Relaxed point defects in SmNi2As2 (P4/nmm)

Each is one defect in a periodic cell, named by the atoms that it adds and removes. Nearby atoms may have rearranged, and its site needn't be the most stable one. Unless it was free, the lattice is the bulk crystal's, which may come from another functional.

One Ni vacancy (As20Ni19Sm10), relaxed in r2SCAN:
49
Lattice="-4.1703 -8.3406 0 -8.3406 4.1703 0 -4.1703 0 -9.324" pbc="T T T"
Ni -9.449 -7.242 -9.318
Ni -9.321 -3.17 -9.319
As -13.542 -5.252 -8.14
As -9.385 -5.207 -8.094
As -9.373 -1.072 -8.118
As -13.562 -0.994 -8.146
As -5.216 -1.002 -8.115
Sm -7.258 -7.294 -7.079
Sm -11.508 -3.125 -7.078
Sm -7.288 -3.122 -7.014
Sm -11.465 1.043 -7.016
Sm -7.307 1.041 -7.011
Ni -9.383 -5.211 -5.762
Ni -5.216 -5.209 -5.767
Ni -9.387 -1.045 -5.764
Ni -5.211 -1.037 -5.761
Ni -9.377 3.118 -5.764
As -11.467 -5.208 -4.661
As -7.299 -5.21 -4.659
As -13.556 -3.129 -4.671
As -9.393 -3.127 -4.663
As -5.21 -3.125 -4.664
As -11.471 -1.054 -4.662
As -7.301 -1.045 -4.652
As -3.121 -1.039 -4.674
As -5.202 1.053 -4.662
As -9.382 1.028 -4.649
Ni -7.297 -7.294 -3.559
Ni -11.473 -3.131 -3.553
Ni -7.296 -3.127 -3.558
Ni -11.468 1.038 -3.564
Ni -7.294 1.044 -3.564
Sm -9.383 -5.177 -2.25
Sm -5.214 -5.218 -2.305
Sm -5.208 -1.054 -2.31
Sm -9.388 3.137 -2.31
Sm -9.385 -1.088 -2.245
As -11.513 -3.143 -1.177
As -7.256 -3.123 -1.181
As -3.094 -3.127 -1.21
As -7.3 1.038 -1.23
As -3.164 1.032 -1.205
Ni -7.259 -5.222 -0.001
Ni -3.17 -5.214 -0.002
Ni -3.122 -1.051 -0.001
Ni -7.289 -1.008 -0.002
Ni -5.267 0.989 -0.002
Ni -9.337 1.113 -0.003
Ni -7.296 3.081 0
